Relaxed point defects in TaPdPt2 (Pmmn)

Each is one defect in a periodic cell, named by the atoms that it adds and removes. Nearby atoms may have rearranged, and its site needn't be the most stable one. Unless it was free, the lattice is the bulk crystal's, which may come from another functional.

One Ta vacancy (Pd16Pt32Ta15), relaxed in LDA:
63
Lattice="9.0218 -5.4852 0 18.0437 0 0 -9.0218 10.9703 9.633" pbc="T T T"
Pd 10.15 -4.197 0.818
Ta 14.65 -4.113 0.8
Ta 19.172 -4.109 0.775
Ta 23.693 -4.113 0.8
Pd 5.629 -1.373 0.818
Pd 10.15 -1.361 0.8
Pd 14.671 -1.373 0.818
Pt 7.864 -2.738 1.596
Pt 12.436 -2.738 1.596
Pt 16.965 -2.725 1.554
Pt 21.378 -2.725 1.554
Pt 3.383 -0.018 1.579
Pt 7.889 0.002 1.58
Pt 12.411 0.002 1.58
Pt 16.917 -0.018 1.579
Pt 5.648 0.002 3.245
Pt 10.15 0.006 3.233
Pt 14.652 0.002 3.245
Pt 19.172 -0.007 3.227
Pt 1.128 2.73 3.233
Pt 5.653 2.74 3.243
Pt 10.15 2.747 3.205
Pt 14.647 2.74 3.243
Pd 3.388 1.369 4.016
Pd 7.894 1.375 4.006
Pd 12.406 1.375 4.006
Pd 16.912 1.369 4.016
Ta -1.12 4.106 4.024
Ta 3.377 4.106 4.024
Ta 7.908 4.118 4.006
Ta 12.392 4.118 4.006
Ta 5.642 1.371 5.606
Ta 10.15 1.371 5.602
Ta 14.658 1.371 5.606
Ta 19.172 1.36 5.58
Pd 1.128 4.119 5.635
Pd 5.638 4.112 5.621
Pd 10.15 4.099 5.619
Pd 14.662 4.112 5.621
Pt 3.376 2.742 6.401
Pt 7.884 2.744 6.397
Pt 12.416 2.744 6.397
Pt 16.923 2.742 6.401
Pt -1.126 5.481 6.399
Pt 3.382 5.481 6.399
Pt 7.888 5.481 6.4
Pt 12.412 5.481 6.4
Pt 10.15 5.487 8.038
Pt 1.128 8.195 8.026
Pt 1.128 5.477 8.073
Pt 5.623 5.487 8.061
Pt 14.677 5.487 8.061
Pt -3.391 8.228 8.062
Pt 5.647 8.228 8.062
Pt 10.15 8.239 8.091
Pd -1.135 6.861 8.842
Pd 3.392 6.861 8.842
Pd 7.896 6.851 8.832
Pd 12.404 6.851 8.832
Ta -5.671 9.603 8.889
Ta -1.127 9.592 8.852
Ta 3.383 9.592 8.852
Ta 7.927 9.603 8.889

One Pd vacancy (Pd15Pt32Ta16), relaxed in LDA:
63
Lattice="9.0218 -5.4852 0 18.0437 0 0 -9.0218 10.9703 9.633" pbc="T T T"
Ta 19.171 -4.164 0.77
Ta 10.15 -4.064 0.77
Ta 14.66 -4.114 0.795
Ta 23.682 -4.114 0.795
Pd 5.646 -1.371 0.811
Pd 14.653 -1.371 0.811
Pd 19.171 -1.371 0.789
Pt 7.939 -2.72 1.564
Pt 12.36 -2.72 1.564
Pt 16.915 -2.742 1.584
Pt 21.428 -2.742 1.584
Pt 3.384 0 1.584
Pt 7.939 -0.022 1.564
Pt 12.36 -0.022 1.564
Pt 16.915 0 1.584
Pt 5.638 0.003 3.234
Pt 10.15 -0.009 3.207
Pt 14.661 0.003 3.234
Pt 19.171 0.009 3.222
Pt 5.639 2.74 3.234
Pt 10.15 2.733 3.222
Pt 14.66 2.74 3.234
Pt 1.128 2.752 3.207
Pd 3.378 1.377 4.015
Pd 7.899 1.366 4.015
Pd 12.4 1.366 4.015
Pd 16.921 1.377 4.015
Ta -1.12 4.114 4.018
Ta 3.375 4.114 4.018
Ta 7.899 4.114 4.032
Ta 12.401 4.114 4.032
Ta 5.639 1.371 5.603
Ta 10.15 1.365 5.589
Ta 14.66 1.371 5.603
Ta 19.171 1.377 5.589
Pd 1.128 4.114 5.608
Pd 5.639 4.114 5.617
Pd 10.15 4.114 5.606
Pd 14.66 4.114 5.617
Pt 3.387 2.745 6.404
Pt 7.903 2.746 6.402
Pt 12.396 2.746 6.402
Pt 16.913 2.745 6.404
Pt -1.131 5.482 6.404
Pt 3.387 5.482 6.404
Pt 7.903 5.481 6.402
Pt 12.396 5.481 6.402
Pt 1.128 5.497 8.044
Pt 10.15 8.216 8.044
Pt 5.651 5.485 8.055
Pt 10.15 5.465 8.085
Pt 14.648 5.485 8.055
Pt -3.371 8.228 8.055
Pt 1.128 8.248 8.085
Pt 5.626 8.228 8.055
Pd -1.132 6.854 8.84
Pd 3.388 6.854 8.84
Pd 7.89 6.859 8.84
Pd 12.409 6.859 8.84
Ta -5.637 9.599 8.85
Ta -1.089 9.599 8.891
Ta 3.345 9.599 8.891
Ta 7.892 9.599 8.85

One Pt vacancy (Pd16Pt31Ta16), relaxed in LDA:
63
Lattice="9.0218 -5.4852 0 18.0437 0 0 -9.0218 10.9703 9.633" pbc="T T T"
Ta 10.15 -4.135 0.807
Ta 14.66 -4.115 0.782
Ta 19.171 -4.109 0.787
Ta 23.682 -4.115 0.782
Pd 5.644 -1.374 0.79
Pd 10.15 -1.374 0.803
Pd 14.655 -1.374 0.79
Pd 19.171 -1.346 0.843
Pt 7.902 -2.75 1.603
Pt 12.397 -2.75 1.603
Pt 16.93 -2.735 1.585
Pt 21.412 -2.735 1.585
Pt 3.352 0 1.615
Pt 7.893 -0.005 1.589
Pt 12.407 -0.005 1.589
Pt 16.947 0 1.615
Pt 5.628 0.012 3.224
Pt 10.15 0.006 3.232
Pt 14.671 0.012 3.224
Pt 1.128 2.698 3.235
Pt 5.638 2.744 3.231
Pt 14.661 2.744 3.231
Pt 10.15 2.791 3.243
Pd 3.326 1.309 4.013
Pd 16.974 1.309 4.013
Pd 7.895 1.369 4.019
Pd 12.405 1.369 4.019
Ta -1.124 4.105 4.035
Ta 3.38 4.105 4.035
Ta 7.9 4.114 4.014
Ta 12.399 4.114 4.014
Ta 5.631 1.372 5.591
Ta 10.15 1.388 5.591
Ta 14.668 1.372 5.591
Ta 19.171 1.393 5.609
Pd 1.128 4.121 5.61
Pd 5.646 4.114 5.598
Pd 14.653 4.114 5.598
Pd 10.15 4.172 5.559
Pt 3.388 2.747 6.395
Pt 16.912 2.747 6.395
Pt 7.906 2.753 6.403
Pt 12.393 2.753 6.403
Pt -1.131 5.487 6.401
Pt 3.386 5.487 6.401
Pt 7.903 5.484 6.393
Pt 12.396 5.484 6.393
Pt 5.643 5.485 8.045
Pt 10.15 5.478 8.049
Pt 14.656 5.485 8.045
Pt -3.383 8.222 8.042
Pt 5.639 8.222 8.042
Pt 10.15 8.22 8.037
Pt 1.128 5.483 8.058
Pt 1.128 8.211 8.066
Pd -1.133 6.852 8.846
Pd 3.389 6.852 8.846
Pd 7.893 6.855 8.84
Pd 12.406 6.855 8.84
Ta -5.644 9.596 8.858
Ta -1.127 9.597 8.856
Ta 3.382 9.597 8.856
Ta 7.9 9.596 8.858
